Relaxed surfaces of SiAs3Hf2 (P-4m2)

Miller indices refer to the conventional cell with roughly a = 3.6 Å, c = 8.1 Å. A slab's termination, or an adsorbate's site, needn't be the most stable one. Unless it was free, the lattice is the bulk crystal's, which may come from another functional.

A (001) slab (3 As, 2 Hf and 1 Si atoms), relaxed in RPBE:
6
Lattice="3.6885 0 0 0 3.6885 0 0 0 21.3685" pbc="T T F"
As 0 1.844 7.573
Hf 1.844 0 8.513
Si 0 0 10.684
As 1.844 1.844 10.684
Hf 0 1.844 12.856
As 1.844 0 13.795

A (001) slab with H added as an adsorbate (6 As, 1 H, 4 Hf and 2 Si atoms), relaxed in RPBE with the first 8 atoms held:
13
Lattice="3.6885 3.6885 0 -3.6885 3.6885 0 0 0 21.3685" pbc="T T F"
As 0 1.844 6.323
As 0 5.533 6.323
Hf -1.844 3.688 7.263
Hf 1.844 3.688 7.263
Si 0 0 9.434
As -1.844 1.844 9.434
As 1.844 1.844 9.434
Si 0 3.688 9.434
Hf 0 1.845 11.593
Hf 0 5.533 11.593
As -1.844 3.689 12.577
As 1.844 3.689 12.602
H -1.843 3.69 14.103

A (001) slab with OH added as an adsorbate (6 As, 1 H, 4 Hf, 1 O and 2 Si atoms), relaxed in RPBE with the first 8 atoms held:
14
Lattice="3.6885 3.6885 0 -3.6885 3.6885 0 0 0 21.3685" pbc="T T F"
As 0 1.844 6.323
As 0 5.533 6.323
Hf -1.844 3.688 7.263
Hf 1.844 3.688 7.263
Si 0 0 9.434
As -1.844 1.844 9.434
As 1.844 1.844 9.434
Si 0 3.688 9.434
Hf 0.004 1.842 11.592
Hf -0.003 5.531 11.591
As -1.843 3.682 12.546
As 1.845 3.693 12.611
O -1.844 3.8 14.399
H -1.814 2.896 14.763

A (001) slab with OH added as an adsorbate (6 As, 1 H, 4 Hf, 1 O and 2 Si atoms), relaxed in RPBE with the first 8 atoms held:
14
Lattice="3.6885 3.6885 0 -3.6885 3.6885 0 0 0 21.3685" pbc="T T F"
As 0 1.844 6.323
As 0 5.533 6.323
Hf -1.844 3.688 7.263
Hf 1.844 3.688 7.263
Si 0 0 9.434
As -1.844 1.844 9.434
As 1.844 1.844 9.434
Si 0 3.688 9.434
Hf -0.073 1.864 11.607
Hf 0.073 5.553 11.607
As 1.844 3.527 12.735
O -1.844 2.551 12.788
As -1.844 4.822 13.34
H -1.844 2.023 13.614
